Relaxed structures from a DFT study of F on O's site in amorphous InGaZnO4 of low density (5.24 g/cm³)

They can include metastable forms and reference structures, such as a clean host or a free molecule. Learned potentials proposed many of the starting structures, and made any amorphous part.

A periodic cell (FGa24In24O95Zn24, charge +1), relaxed in r2SCAN:
168
Lattice="13.4297 0 0 0 13.4297 0 0 0 13.4297" pbc="T T T"
In 7.855 5.371 0.023
In 11.533 0.318 0.056
Zn 4.352 5.913 0.105
O 8.924 9.816 0.169
O 5.486 10.19 0.178
O 6.965 1.892 0.301
O 11.412 7.986 0.738
O 12.533 2.426 0.768
O 9.996 1.603 1.007
Ga 9.614 11.305 1.12
O 1.944 0.047 1.236
O 1.931 2.949 1.385
O 8.57 6.547 1.511
In 9.592 8.307 1.626
O 8.093 3.814 1.677
O 3.489 5.343 1.694
Ga 4.832 10.834 1.703
O 5.041 12.775 1.722
In 13.244 8.139 1.778
O 12.471 13.188 1.795
Ga 6.724 2.64 2.031
In 0.544 1.324 2.068
Ga 3.494 3.557 2.185
O 3.148 10.64 2.248
O 8.566 12.291 2.22
In 11.166 2.851 2.349
O 10.671 10.424 2.352
Zn 9.274 0.578 2.489
Zn 2.919 12.575 2.544
O 1.681 7.76 2.561
O 5.121 2.974 2.799
Zn 12.394 11.543 2.84
Zn 8.886 5.141 2.876
O 6.254 10.68 2.866
O 7.485 1.268 3.024
O 10.788 4.718 3.019
O 0.022 9.887 3.02
In 6.643 12.759 3.085
Zn 2.05 9.51 3.324
In 2.346 6.016 3.365
O 12.052 7.328 3.401
O 8.679 8.586 3.474
O 0.408 4.964 3.622
O 12.721 2.248 3.668
O 1.735 1.577 3.868
O 10.118 1.525 3.958
O 2.919 3.965 3.953
Ga 12.1 5.577 3.996
Zn 9.667 10.269 3.982
Ga 1.114 3.309 4.257
Ga 6.655 9.756 4.357
O 3.054 12.58 4.414
O 12.108 12.62 4.534
O 8.013 5.521 4.566
O 6.215 8.012 4.584
Ga 11.758 0.979 4.714
Ga 7.958 7.338 4.669
In 12.682 8.716 4.801
Zn 8.205 1.358 4.916
Zn 4.618 3.25 4.864
O 3.4 6.54 5.048
O 8.114 10.694 5.138
O 6.649 13.173 5.12
Ga 2.616 0.712 5.243
O 2.915 9.336 5.164
Zn 4.477 8.13 5.437
O 11.008 9.844 5.366
O 6.686 2.584 5.491
Zn 3.613 11.142 5.469
O 4.193 1.534 5.694
O 5.476 10.506 5.674
O 11.83 5.577 5.832
O 0.335 10.19 5.887
O 0.972 3.65 6.041
O 0.584 7.52 5.973
In 7.523 4.294 6.212
O 8.689 7.89 6.251
In 12.189 11.493 6.279
Ga 6.818 11.665 6.268
Ga 5.826 1.036 6.391
O 11.811 1.414 6.519
Ga 1.614 9.024 6.489
O 4.769 4.384 6.6
O 1.521 0.723 6.71
O 8.57 0.752 6.705
In 0.306 5.55 6.733
Ga 3.567 5.782 6.687
O 9.385 3.723 6.948
In 9.46 9.805 6.854
Zn 10.006 1.945 7.199
In 0.181 2.268 7.322
Zn 10.944 4.68 7.332
O 2.97 11.583 7.335
O 4.538 7.337 7.363
O 10.394 11.632 7.374
O 5.794 12.761 7.458
O 7.193 5.607 7.782
O 2.129 5.657 7.816
O 7.818 10.934 7.78
In 8.905 6.885 8.036
O 12.673 4.074 8.12
O 13.015 12.005 8.088
O 5.809 1.787 8.151
O 2.063 8.855 8.237
Ga 4.537 11.627 8.204
In 8.935 12.808 8.193
Zn 4.98 3.487 8.26
Ga 5.987 6.864 8.342
In 1.479 12.745 8.26
O 10.106 8.604 8.443
Zn 11.98 0.05 8.563
O 5.184 10.011 8.745
O 10.32 0.853 8.948
Zn 1.399 7.159 8.903
O 13.011 6.681 9.025
O 7.369 7.987 9.001
O 0.15 1.142 9.06
O 10.228 5.757 9.178
Ga 5.841 0.497 9.439
In 3.757 8.636 9.416
In 7.118 10.014 9.525
In 11.369 7.735 9.709
O 4.474 12.672 9.748
O 7.498 12.999 9.708
O 4.672 3.981 10.011
O 5.187 6.965 10.038
In 12.67 4.859 10.054
O 1.696 12.552 10.351
Zn 3.758 5.616 10.526
O 2.511 7.159 10.484
Zn 10.555 1.77 10.596
F 8.814 10.611 10.706
O 11.072 3.647 10.803
Zn 0.564 0.721 10.883
Zn 6.975 7.298 10.929
Ga 3.282 11.938 11.018
Ga 9.877 5.149 11.126
O 3.546 10.065 11.117
O 6.091 1.284 11.175
Ga 7.752 0.216 11.405
O 11.459 6.281 11.443
O 11.531 9.018 11.362
O 6.467 9.184 11.429
O 8.44 6.316 11.566
O 12.142 1.069 11.664
O 9.122 1.294 11.833
O 0.193 4.279 11.775
In 5.118 3.227 11.913
Zn 10.316 10.302 12.036
O 1.63 1.672 12.137
O 3.369 4.697 12.236
Zn 2.082 7.595 12.329
Ga 4.729 9.217 12.287
Zn 12.297 3.002 12.365
Ga 12.087 7.663 12.518
O 9.221 4.038 12.598
O 7.157 12.431 12.631
O 3.757 12.747 12.574
Zn 7.259 10.485 12.817
In 1.771 3.633 12.876
O 5.939 4.901 12.936
O 3.919 7.71 12.899
O 0.402 7.713 13.124
O 10.511 11.956 13.08
Ga 2.761 0.757 13.214
In 5.58 0.245 13.274
Ga 8.724 2.414 13.311
O 4.226 1.937 13.354

A periodic cell (FGa24In24O95Zn24, charge +1), relaxed in HSE06:
168
Lattice="13.4297 0 0 0 13.4297 0 0 0 13.4297" pbc="T T T"
In 7.826 5.342 -0.001
In 11.549 0.319 0.072
Zn 4.337 5.916 0.103
O 8.924 9.831 0.178
O 5.505 10.164 0.19
O 6.99 1.848 0.329
O 12.55 2.438 0.787
O 11.391 7.991 0.755
O 10.023 1.62 1.01
Ga 9.618 11.313 1.132
O 1.97 0.073 1.244
O 1.954 2.95 1.364
O 8.538 6.534 1.464
In 9.545 8.286 1.577
O 8.073 3.81 1.661
O 3.497 5.351 1.705
Ga 4.859 10.835 1.705
O 5.07 12.768 1.717
In 13.228 8.147 1.784
O 12.51 13.193 1.785
Ga 6.72 2.63 2.034
In 0.561 1.333 2.068
Ga 3.497 3.567 2.185
O 3.175 10.631 2.241
O 8.543 12.332 2.164
In 11.19 2.846 2.363
O 10.669 10.475 2.376
Zn 9.261 0.608 2.48
O 1.664 7.747 2.545
Zn 2.921 12.555 2.542
O 5.122 2.987 2.792
Zn 8.883 5.143 2.846
O 6.259 10.688 2.889
Zn 12.39 11.553 2.851
O 7.48 1.277 3.049
O 10.791 4.709 3.013
O 0.021 9.878 3.022
In 6.658 12.763 3.084
In 2.328 6.009 3.345
Zn 2.058 9.496 3.299
O 12.085 7.319 3.414
O 8.735 8.532 3.456
O 0.405 4.952 3.617
O 12.727 2.236 3.671
O 1.726 1.58 3.875
O 2.908 3.964 3.942
O 10.134 1.514 3.96
Ga 12.101 5.57 3.992
Zn 9.682 10.204 3.997
Ga 1.115 3.308 4.262
Ga 6.626 9.774 4.391
O 3.006 12.565 4.419
O 8.03 5.526 4.558
O 6.23 8.022 4.582
O 12.119 12.619 4.561
Ga 11.768 0.975 4.725
Ga 7.971 7.342 4.672
In 12.688 8.711 4.805
Zn 8.213 1.343 4.934
Zn 4.607 3.252 4.867
O 3.362 6.526 5.032
O 6.674 13.167 5.12
Ga 2.616 0.708 5.24
O 2.914 9.327 5.157
O 8.116 10.661 5.151
Zn 4.466 8.092 5.407
O 11.016 9.819 5.393
O 6.711 2.587 5.528
Zn 3.596 11.14 5.483
O 4.216 1.506 5.642
O 5.474 10.532 5.692
O 11.843 5.561 5.827
O 0.329 10.174 5.893
O 0.966 3.652 6.043
O 0.567 7.519 5.993
In 7.586 4.288 6.198
O 8.705 7.883 6.256
In 12.19 11.474 6.286
Ga 6.837 11.669 6.276
Ga 5.827 1.033 6.386
O 11.84 1.427 6.524
Ga 1.614 9.013 6.481
O 4.7 4.363 6.602
O 8.617 0.716 6.706
O 1.572 0.762 6.742
In 0.307 5.543 6.721
Ga 3.537 5.778 6.675
In 9.468 9.794 6.873
O 9.414 3.714 6.96
Zn 10.024 1.93 7.215
In 0.199 2.28 7.334
Zn 10.965 4.685 7.347
O 4.539 7.313 7.321
O 2.986 11.601 7.351
O 10.409 11.603 7.402
O 5.809 12.761 7.453
O 7.191 5.607 7.74
O 2.105 5.676 7.81
O 7.827 10.933 7.795
In 8.888 6.886 8.043
O 5.774 1.777 8.142
O 12.699 4.095 8.14
O 13.041 12.027 8.059
O 2.081 8.853 8.223
Ga 4.557 11.633 8.205
In 8.962 12.797 8.207
Zn 4.926 3.462 8.252
Ga 5.969 6.844 8.312
In 1.494 12.758 8.255
O 10.074 8.6 8.473
Zn 12.006 0.065 8.556
O 5.176 10.009 8.755
Zn 1.378 7.179 8.901
O 10.338 0.841 8.962
O 7.343 7.965 8.987
O 0.161 1.158 9.063
O 12.996 6.703 9.093
O 10.214 5.769 9.175
Ga 5.851 0.507 9.439
In 3.745 8.648 9.428
In 7.11 9.979 9.508
In 11.344 7.738 9.727
O 7.524 13.057 9.692
O 4.502 12.668 9.752
O 4.62 3.974 10.003
O 5.16 6.958 9.999
In 12.657 4.872 10.072
O 1.717 12.563 10.336
Zn 3.726 5.623 10.521
O 2.497 7.189 10.483
Zn 10.558 1.766 10.612
F 8.788 10.603 10.707
O 11.065 3.659 10.806
Zn 0.577 0.73 10.885
Zn 6.942 7.283 10.912
Ga 3.296 11.95 11.015
Ga 9.863 5.149 11.131
O 3.553 10.075 11.124
O 6.095 1.311 11.166
Ga 7.745 0.243 11.4
O 11.514 9.022 11.369
O 6.453 9.175 11.416
O 8.399 6.283 11.546
O 11.423 6.295 11.462
O 12.149 1.077 11.69
O 9.123 1.294 11.846
O 0.184 4.283 11.781
In 5.084 3.234 11.887
Zn 10.321 10.336 12.027
O 1.651 1.68 12.132
O 3.343 4.705 12.235
Zn 2.061 7.633 12.327
Ga 4.728 9.221 12.295
Zn 12.29 3.01 12.38
Ga 12.064 7.675 12.532
O 9.206 4.03 12.595
O 7.13 12.435 12.587
O 3.762 12.76 12.568
Zn 7.258 10.491 12.797
In 1.76 3.633 12.867
O 5.917 4.889 12.913
O 3.906 7.719 12.893
O 0.376 7.741 13.133
O 10.527 11.965 13.099
Ga 2.776 0.77 13.216
In 5.586 0.247 13.271
O 4.249 1.935 13.33
Ga 8.729 2.409 13.324

A periodic cell (FGa24In24O95Zn24, charge -1), relaxed in r2SCAN:
168
Lattice="13.4297 0 0 0 13.4297 0 0 0 13.4297" pbc="T T T"
In 11.443 0.358 0.049
Zn 4.211 5.954 0.034
In 7.684 5.252 0.112
O 4.048 2.304 0.211
O 5.332 10.25 0.159
O 6.989 1.816 0.4
O 8.69 9.746 0.371
O 12.421 2.4 0.743
O 11.324 7.905 0.676
Ga 9.476 11.268 1.03
O 9.913 1.579 1.098
O 1.994 0.087 1.286
O 1.719 3.03 1.469
O 8.496 6.509 1.481
O 3.548 5.194 1.628
In 9.519 8.26 1.576
O 5.168 12.86 1.606
In 13.198 8.111 1.679
Ga 4.765 10.983 1.67
O 12.504 13.137 1.683
O 7.816 3.931 1.836
In 0.495 1.31 2.024
Ga 3.524 3.364 2.018
Ga 6.692 2.546 2.127
O 10.695 10.495 2.222
O 3.075 10.699 2.207
In 11.098 2.837 2.367
O 8.567 12.177 2.37
O 1.657 7.676 2.462
Zn 9.31 0.454 2.563
Zn 2.751 12.56 2.678
Zn 12.377 11.505 2.753
O 5.066 2.777 2.874
Zn 8.834 5.179 2.91
O 0.029 9.839 2.939
O 6.102 10.707 2.916
O 10.75 4.724 2.992
O 7.555 1.239 3.093
In 6.631 12.761 3.099
In 2.363 5.898 3.235
Zn 2.073 9.427 3.226
O 12.079 7.311 3.343
O 8.836 8.533 3.5
O 12.73 2.242 3.611
O 0.417 4.925 3.596
O 1.708 1.463 3.898
O 2.919 3.864 3.856
Ga 12.119 5.559 3.923
Zn 9.678 10.322 3.873
O 10.169 1.473 3.966
Ga 1.139 3.246 4.2
Ga 6.606 9.802 4.386
O 6.271 8.027 4.541
O 3.11 12.538 4.499
O 12.207 12.595 4.463
O 8.071 5.569 4.648
Ga 11.824 0.944 4.672
Ga 8.026 7.39 4.71
In 12.689 8.714 4.738
Zn 4.588 3.159 4.838
O 3.388 6.488 4.93
Zn 8.187 1.281 4.981
O 2.959 9.318 5.086
O 8.13 10.688 5.085
O 6.624 13.163 5.133
Ga 2.644 0.685 5.296
Zn 4.495 8.061 5.329
O 11.033 9.883 5.308
O 6.69 2.527 5.56
Zn 3.671 11.108 5.587
O 4.194 1.511 5.834
O 11.88 5.562 5.751
O 0.378 10.176 5.817
O 5.521 10.493 5.767
O 0.982 3.57 6
O 0.563 7.509 5.973
In 7.551 4.248 6.214
In 12.25 11.508 6.242
O 8.746 7.966 6.296
Ga 6.887 11.684 6.294
Ga 1.651 8.989 6.402
Ga 5.853 1.013 6.523
O 11.875 1.344 6.465
O 4.759 4.314 6.558
Ga 3.601 5.737 6.577
O 1.533 0.66 6.744
O 8.593 0.667 6.741
In 0.334 5.478 6.672
O 9.434 3.627 6.822
In 9.484 9.901 6.816
Zn 10.065 1.867 7.139
Zn 10.924 4.7 7.197
O 4.587 7.276 7.205
In 0.188 2.204 7.325
O 10.466 11.702 7.35
O 3.124 11.599 7.466
O 5.906 12.767 7.502
O 2.17 5.628 7.724
O 7.209 5.574 7.755
O 7.871 10.965 7.775
O 12.667 4.01 8.068
In 8.848 6.947 8.065
O 2.169 8.857 8.139
O 13.1 11.921 8.084
Zn 4.886 3.391 8.229
O 5.876 1.772 8.298
Ga 5.945 6.798 8.294
Ga 4.712 11.664 8.337
In 1.546 12.708 8.308
In 8.957 12.797 8.324
O 10.038 8.828 8.623
Zn 12.011 13.349 8.61
O 10.43 5.878 8.77
Zn 1.49 7.166 8.761
O 10.424 0.892 8.879
O 5.309 10.009 8.868
O 13.147 6.586 8.999
O 0.173 1.081 9.081
O 7.291 7.866 9.069
In 11.478 7.636 9.471
In 3.792 8.713 9.454
Ga 6.034 0.611 9.742
In 7.249 9.932 9.701
O 4.374 3.944 9.921
O 5.055 6.87 9.932
O 4.677 12.679 9.887
O 7.671 13.159 9.946
In 12.574 4.796 9.989
Zn 3.557 5.614 10.385
O 2.458 7.259 10.434
F 9.956 11.963 10.418
O 1.798 12.6 10.392
Zn 10.545 1.738 10.548
Zn 9.751 9.86 10.48
O 10.936 3.654 10.788
Zn 0.623 0.749 10.916
Zn 6.803 7.071 10.98
O 11.369 8.967 11.097
Ga 3.387 12.012 11.075
O 3.509 10.117 11.152
O 5.744 1.487 11.351
Ga 9.862 5.057 11.446
O 11.366 6.242 11.387
O 12.152 1.064 11.649
O 8.348 6.097 11.56
O 6.264 8.839 11.617
Ga 8.682 12.861 11.614
O 0.123 4.205 11.706
O 9.174 1.217 11.818
In 4.865 3.323 11.877
O 1.687 1.662 12.203
O 3.162 4.8 12.166
Zn 1.905 7.62 12.236
Zn 12.248 2.963 12.342
Ga 11.887 7.758 12.396
Ga 4.569 9.158 12.376
O 7.26 12.197 12.575
O 3.859 12.891 12.611
O 5.818 5.041 12.735
Zn 7.141 10.225 12.817
In 1.676 3.634 12.921
O 9.248 3.96 12.874
O 3.648 7.74 13.013
O 0.227 7.807 12.991
In 5.814 0.196 13.089
O 10.014 12.326 13.063
Ga 2.88 0.851 13.33
Ga 8.698 2.242 13.268

A periodic cell (FGa24In24O95Zn24, charge -1), relaxed in HSE06:
168
Lattice="13.4297 0 0 0 13.4297 0 0 0 13.4297" pbc="T T T"
Zn 4.199 5.954 0.044
In 11.452 0.352 0.063
In 7.666 5.235 0.094
O 4.046 2.316 0.198
O 5.341 10.233 0.175
O 7 1.797 0.408
O 8.691 9.762 0.375
O 11.311 7.928 0.689
O 12.426 2.398 0.761
Ga 9.472 11.284 1.039
O 9.928 1.595 1.091
O 2.012 0.109 1.3
O 1.726 3.028 1.448
O 8.48 6.498 1.442
In 9.481 8.245 1.536
O 3.539 5.202 1.642
O 5.19 12.859 1.593
In 13.187 8.117 1.688
Ga 4.773 10.993 1.668
O 12.537 13.138 1.67
O 7.795 3.938 1.822
In 0.504 1.32 2.021
Ga 3.518 3.375 2.017
Ga 6.684 2.551 2.12
O 10.684 10.545 2.241
O 3.086 10.696 2.202
O 8.533 12.221 2.321
In 11.114 2.827 2.377
O 1.64 7.663 2.457
Zn 9.289 0.487 2.55
Zn 2.719 12.537 2.688
Zn 12.374 11.516 2.76
O 5.062 2.797 2.864
Zn 8.831 5.178 2.886
O 0.023 9.829 2.945
O 6.09 10.726 2.931
O 10.754 4.71 2.987
O 7.541 1.258 3.105
In 6.634 12.772 3.091
In 2.342 5.889 3.227
Zn 2.077 9.415 3.21
O 12.107 7.3 3.354
O 8.88 8.483 3.479
O 12.736 2.229 3.609
O 0.413 4.911 3.596
O 2.903 3.857 3.847
O 1.693 1.459 3.913
Ga 12.118 5.549 3.92
Zn 9.696 10.261 3.885
O 10.185 1.466 3.958
Ga 1.135 3.238 4.207
Ga 6.587 9.816 4.393
O 6.278 8.038 4.516
O 3.044 12.516 4.519
O 12.215 12.592 4.487
O 8.079 5.572 4.638
Ga 11.831 0.94 4.679
Ga 8.027 7.392 4.701
In 12.693 8.702 4.744
Zn 4.572 3.161 4.836
O 3.361 6.465 4.918
Zn 8.177 1.276 4.989
O 2.954 9.302 5.085
O 8.131 10.665 5.073
O 6.646 13.162 5.124
Ga 2.638 0.681 5.302
Zn 4.489 8.023 5.293
O 11.04 9.857 5.329
O 6.709 2.537 5.601
Zn 3.656 11.097 5.599
O 11.893 5.545 5.747
O 4.214 1.482 5.784
O 0.369 10.15 5.829
O 5.52 10.51 5.768
O 0.972 3.567 6.003
O 0.55 7.5 5.987
In 7.605 4.248 6.206
In 12.251 11.486 6.245
O 8.741 7.975 6.287
Ga 6.895 11.689 6.283
Ga 1.651 8.97 6.401
Ga 5.849 1.016 6.524
O 11.899 1.364 6.464
O 4.697 4.284 6.569
Ga 3.582 5.728 6.57
O 8.633 0.65 6.731
In 0.339 5.467 6.656
O 1.587 0.708 6.793
O 9.461 3.629 6.837
In 9.485 9.899 6.823
Zn 10.083 1.861 7.147
Zn 10.947 4.71 7.218
O 4.603 7.244 7.158
In 0.197 2.215 7.342
O 10.479 11.681 7.365
O 3.128 11.604 7.482
O 5.906 12.765 7.482
O 2.15 5.643 7.714
O 7.214 5.584 7.719
O 7.879 10.977 7.759
In 8.841 6.959 8.048
O 12.696 4.034 8.093
O 2.188 8.839 8.13
O 13.122 11.943 8.055
Zn 4.858 3.374 8.24
O 5.851 1.757 8.303
Ga 5.942 6.797 8.268
Ga 4.722 11.672 8.335
In 1.557 12.718 8.307
In 8.968 12.797 8.314
O 10.039 8.82 8.617
Zn 12.026 13.354 8.608
O 10.415 5.902 8.76
Zn 1.478 7.167 8.775
O 10.43 0.881 8.888
O 5.3 10.014 8.874
O 7.285 7.864 9.047
O 0.169 1.093 9.088
O 13.139 6.61 9.089
In 11.454 7.631 9.492
In 3.783 8.729 9.468
In 7.242 9.929 9.68
Ga 6.044 0.615 9.752
O 4.373 3.947 9.937
O 5.048 6.884 9.898
O 4.693 12.677 9.888
O 7.688 13.176 9.93
In 12.582 4.804 10.015
Zn 3.569 5.627 10.403
O 2.464 7.28 10.441
F 9.96 11.957 10.439
O 1.812 12.602 10.381
Zn 9.749 9.868 10.476
Zn 10.548 1.742 10.555
O 10.938 3.666 10.79
Zn 0.627 0.746 10.92
Zn 6.806 7.087 10.954
O 11.353 8.957 11.106
Ga 3.398 12.02 11.073
O 3.519 10.125 11.162
O 5.75 1.491 11.357
O 11.343 6.244 11.413
Ga 9.853 5.055 11.453
O 8.324 6.072 11.546
O 6.255 8.837 11.617
Ga 8.685 12.869 11.608
O 12.15 1.066 11.672
O 0.123 4.199 11.72
O 9.167 1.22 11.815
In 4.862 3.322 11.876
O 1.698 1.658 12.202
O 3.154 4.802 12.172
Zn 1.893 7.647 12.239
Zn 12.249 2.961 12.358
Ga 11.877 7.762 12.411
Ga 4.572 9.157 12.387
O 7.256 12.2 12.545
O 3.869 12.905 12.603
O 5.803 5.024 12.746
Zn 7.14 10.228 12.807
In 1.687 3.622 12.906
O 9.226 3.954 12.863
O 3.642 7.746 13.015
O 0.212 7.824 13.005
In 5.826 0.193 13.082
O 10.016 12.342 13.075
Ga 2.891 0.856 13.335
Ga 8.699 2.237 13.267
